Relaxed structures: Pa-3 MgTe2(100) on Pca21 HfO2(100)

1 cell of MgTe2(100) on 2 of HfO2(100), with [001] along [011]; the film is strained by +1.1% and +0.7% in the plane and −0.4% along its normal. The learned potential PET-MAD placed the film on the substrate, for up to three pairs of terminations. DFT then relaxed up to 6 Å on each side of the interface, with the rest of the substrate held and the rest of the film rigid, and the same atoms of each slab alone.

The interface (28 Hf, 14 Mg, 56 O and 28 Te atoms), relaxed in r2SCAN+rVV10:
126
Lattice="5.0147 5.0371 0 -5.0147 5.0371 0 0 0 56" pbc="T T F"
O 0.014 3.817 6.912
O 0.014 8.854 6.912
O -2.552 6.164 7.098
O 2.463 6.164 7.098
Hf 1.203 2.534 7.846
Hf 1.203 7.571 7.846
Hf -1.223 4.989 8.028
Hf 3.792 4.989 8.028
O -2.295 3.434 8.715
O 2.72 3.434 8.715
O 0.083 1.286 8.963
O 0.083 6.323 8.963
O 0.109 3.794 9.502
O 0.11 8.831 9.502
O -2.277 5.881 9.84
O 2.738 5.881 9.84
Hf -1.196 2.518 10.437
Hf -1.197 7.554 10.437
Hf -3.836 5.009 10.762
Hf 1.179 5.009 10.762
O -2.835 3.27 11.333
O 2.18 3.27 11.333
O -0.183 1.26 11.754
O -0.183 6.297 11.754
O -0.191 3.772 12.061
O -0.191 8.809 12.061
O -2.869 5.731 12.548
O 2.146 5.731 12.548
Hf 1.165 2.522 13.067
Hf 1.165 7.559 13.067
Hf -1.165 5.04 13.408
Hf 3.85 5.04 13.408
O -2.146 3.213 13.926
O 2.869 3.213 13.926
O 0.203 1.261 14.463
O 0.203 6.298 14.463
O 0.203 3.779 14.622
O 0.203 8.816 14.622
O -2.146 5.731 15.16
O 2.869 5.731 15.16
Hf -1.165 2.521 15.678
Hf -1.165 7.559 15.678
Hf -3.849 5.04 16.019
Hf 1.165 5.04 16.019
O -2.869 3.213 16.537
O 2.146 3.213 16.537
O -0.203 1.261 17.075
O -0.203 6.298 17.075
O -0.203 3.779 17.234
O -0.203 8.816 17.234
O -2.869 5.731 17.771
O 2.146 5.731 17.771
Hf 1.165 2.522 18.289
Hf 1.165 7.559 18.289
Hf -1.165 5.04 18.63
Hf 3.85 5.04 18.63
O -2.146 3.213 19.149
O 2.869 3.213 19.149
O 0.202 6.294 19.65
O 0.196 1.26 19.654
O 0.168 3.791 19.944
O 0.179 8.827 19.924
O -2.166 5.774 20.356
O 2.85 5.768 20.38
Hf -1.189 2.493 20.922
Hf -1.184 7.538 20.934
Hf 1.186 5.049 21.264
Hf -3.832 5.063 21.266
O -2.808 3.3 21.754
O 2.181 3.3 21.752
O -0.117 1.327 22.247
O -0.104 6.335 22.223
O -0.131 8.901 22.676
O -0.1 3.879 22.804
O -2.678 5.923 22.935
O 2.3 5.895 23.023
Hf 1.221 7.554 23.543
Hf 1.273 2.485 23.573
Hf -1.172 5.121 23.962
Hf 3.829 5.09 23.957
O 2.72 3.466 24.419
O -2.573 3.715 24.432
O 0.271 1.27 24.884
O -0.036 6.655 24.869
Te 2.764 5.538 26.739
Te -0.726 4.134 26.78
Mg 0.428 1.477 26.913
Mg 0.167 6.827 26.889
Te -3.304 4.123 27.838
Te 2.804 3.017 27.892
Te -0.713 1.626 29.833
Te 0.288 5.673 29.831
Mg -2.142 4.181 30.705
Mg 2.828 4.225 30.709
Te 1.492 1.706 31.489
Te 0.362 7.875 31.491
Te -1.015 4.221 33.418
Te 2.869 5.358 33.416
Mg 0.358 1.705 34.206
Mg 0.357 6.745 34.208
Te 2.864 3.087 34.998
Te -3.285 4.225 35
Te -0.777 1.704 36.921
Te 0.357 5.604 36.922
Mg -2.148 4.223 37.714
Mg 2.868 4.222 37.712
Te 1.492 1.706 38.503
Te 0.362 7.875 38.505
Te -1.015 4.221 40.432
Te 2.869 5.358 40.429
Mg 0.358 1.705 41.219
Mg 0.357 6.745 41.222
Te 2.864 3.087 42.011
Te -3.285 4.225 42.013
Te -0.777 1.704 43.935
Te 0.357 5.604 43.935
Mg -2.097 4.215 44.768
Mg 2.857 4.279 44.766
Te 1.533 1.718 45.44
Te 0.371 7.915 45.445
Te -1.068 4.161 47.587
Te 2.805 5.304 47.586
Mg 0.433 1.575 48.026
Mg 0.232 6.818 48.028
Te 2.788 2.954 49.08
Te -3.415 4.144 49.082

The strained slab of Pa-3 MgTe2(100) alone (14 Mg and 28 Te atoms), relaxed in r2SCAN+rVV10:
42
Lattice="5.0147 5.0371 0 -5.0147 5.0371 0 0 0 35.84" pbc="T T F"
Te 2.909 5.482 6.55
Te -0.917 4.296 6.562
Mg 0.249 1.824 7.613
Mg 0.455 6.666 7.612
Te 2.89 3.139 8.052
Te -3.261 4.275 8.057
Te -0.858 1.697 10.191
Te 0.31 5.564 10.193
Mg -2.239 4.234 10.874
Mg 2.836 4.175 10.872
Te 1.454 1.708 11.697
Te 0.324 7.877 11.699
Te -1.053 4.223 13.626
Te 2.831 5.36 13.624
Mg 0.321 1.707 14.414
Mg 0.319 6.746 14.417
Te 2.826 3.089 15.206
Te -3.324 4.227 15.208
Te -0.815 1.706 17.13
Te 0.319 5.606 17.13
Mg -2.186 4.225 17.922
Mg 2.83 4.224 17.92
Te 1.454 1.708 18.711
Te 0.324 7.877 18.713
Te -1.053 4.223 20.64
Te 2.831 5.36 20.638
Mg 0.321 1.707 21.428
Mg 0.319 6.746 21.43
Te 2.826 3.089 22.22
Te -3.324 4.227 22.222
Te -0.815 1.706 24.143
Te 0.319 5.606 24.144
Mg -2.135 4.217 24.976
Mg 2.819 4.28 24.975
Te 1.495 1.719 25.649
Te 0.333 7.917 25.653
Te -1.106 4.163 27.796
Te 2.767 5.306 27.795
Mg 0.395 1.577 28.234
Mg 0.194 6.82 28.236
Te 2.75 2.955 29.289
Te -3.453 4.146 29.29
